Relaxed crystal structures

Ti2ZnAl5 (I4/mmm), relaxed in r2SCAN:
{"group": "I4/mmm", "cell": {"a": 5.586, "c": 7.822}, "sites": [["Zn", "2a", 0, 0, 0], ["Al", "2b", 0, 0, 0.5], ["Ti", "4c", 0, 0.5, 0], ["Al", "8f", 0.25, 0.25, 0.25]]}

HfTiZn2Al4 (P4/mmm), relaxed in r2SCAN:
{"group": "P4/mmm", "cell": {"a": 5.659, "c": 3.925}, "sites": [["Ti", "1a", 0, 0, 0], ["Hf", "1c", 0.5, 0.5, 0], ["Zn", "2f", 0, 0.5, 0], ["Al", "4k", 0.2452, 0.2452, 0.5]]}

MgTiAl2 (P4/mmm), relaxed in PBEsol:
{"group": "P4/mmm", "cell": {"a": 4.081, "c": 3.979}, "sites": [["Ti", "1a", 0, 0, 0], ["Mg", "1c", 0.5, 0.5, 0], ["Al", "2e", 0, 0.5, 0.5]]}

ScTiAl6 (P4/mmm), relaxed in PBEsol:
{"group": "P4/mmm", "cell": {"a": 5.678, "c": 3.993}, "sites": [["Ti", "1a", 0, 0, 0], ["Sc", "1c", 0.5, 0.5, 0], ["Al", "2f", 0, 0.5, 0], ["Al", "4k", 0.2457, 0.2457, 0.5]]}

TiAl2Si (I-4m2), relaxed in PBEsol:
{"group": "I-4m2", "cell": {"a": 3.753, "c": 8.253}, "sites": [["Ti", "2a", 0, 0, 0], ["Al", "2b", 0, 0, 0.5], ["Al", "2c", 0, 0.5, 0.25], ["Si", "2d", 0, 0.5, 0.75]]}

TiZnAl2 (I-4m2), relaxed in r2SCAN:
{"group": "I-4m2", "cell": {"a": 3.806, "c": 8.492}, "sites": [["Ti", "2a", 0, 0, 0], ["Al", "2b", 0, 0, 0.5], ["Al", "2c", 0, 0.5, 0.25], ["Zn", "2d", 0, 0.5, 0.75]]}

Ti2CuAl5 (P4/mmm), relaxed in r2SCAN:
{"group": "P4/mmm", "cell": {"a": 5.577, "c": 3.839}, "sites": [["Cu", "1a", 0, 0, 0], ["Al", "1c", 0.5, 0.5, 0], ["Ti", "2f", 0, 0.5, 0], ["Al", "4k", 0.2415, 0.2415, 0.5]]}

Ti2Zn2GaAl3 (Cmmm), relaxed in r2SCAN:
{"group": "Cmmm", "cell": {"a": 7.854, "b": 7.895, "c": 3.862}, "sites": [["Ga", "2a", 0, 0, 0], ["Al", "2b", 0.5, 0, 0], ["Al", "4e", 0.25, 0.25, 0], ["Ti", "4h", 0.247, 0, 0.5], ["Zn", "4j", 0, 0.2544, 0.5]]}
